ZnSc3AsTe4 (P1)

ZnSc3AsTe4 was modelled from ZnIn3AsTe4 (P1; itself a constructed crystal) by rearranging the Zn and In atoms into a pattern of space group P1, then replacing In by Sc.

Method
We optimised the atoms and lattice with plane-wave r2SCAN in VASP. We then ran the hybrid HSE06 (VASP) on the result. For comparison we relaxed it with PBEsol (VASP).

Computing times, on virtual CPUs of a shared Intel Xeon server
Method | k-points | One run
r2SCAN (VASP) | 3×3×2 | 7.5 min on 8 CPUs
PBEsol (VASP) | 3×3×2 | 7.8 min on 2 CPUs
r2SCANh (VASP) | 2×2×1 | 3.9 min on 8 CPUs
HSE06 (VASP) | 2×2×1 | 3.9 min on 8 CPUs
One run is the wall time to compute the 18-atom cell from scratch, at fixed geometry with those k-points, plus any analysis of its bands, orbitals and charges, which differs between methods.

Spin-orbit coupling is left out of the properties listed below, though the crystal holds Te.

Structure
The crystal is triclinic (P1). Its primitive cell in extended XYZ format, in Å:
18
Lattice="-3.1353 6.9815 0.0072 3.1505 -0.0037 -6.9779 -9.4018 -6.9879 0.0153" pbc="T T T"
Sc -0.035 0.025 -0.127
Sc -3.13 -0.022 -6.963
Sc -6.153 2.722 -5.612
Sc 0.102 2.688 -5.628
Sc -9.344 1.333 -2.706
Sc -6.312 4.091 -1.395
As -1.543 2.073 -0.708
As -7.802 2.031 -0.686
Zn -2.968 1.435 -2.593
Zn -9.478 -3.054 -1.301
Te -7.732 0.508 -4.873
Te -1.549 0.609 -4.75
Te -4.545 3.463 -3.454
Te -7.806 -3.47 -3.387
Te -10.907 -0.901 -2.145
Te -4.646 -0.647 -2.167
Te -1.619 4.876 -6.16
Te -4.764 -2.187 -6.246

Properties
Method | Band gap (eV) | Formation energy (eV/atom) | Volume per atom (Å³) | Harmonic-mean electron mass (m_e)
r2SCAN | 1.81 | −0.985 | 33.91 | n/a
HSE06 | 2.29 | n/a | n/a | n/a
PBEsol | 1.44 | −0.723 | 32.20 | 2.005

In r2SCAN the gap is direct; the valence edge is mainly Te p; the conduction edge is mainly Sc d. mBJ in the program VASP has no result, as it failed a test of convergence.

Stability
At 0 K, the machine-learned potential PET-OMAD-S finds no imaginary vibration in a supercell of 72 atoms.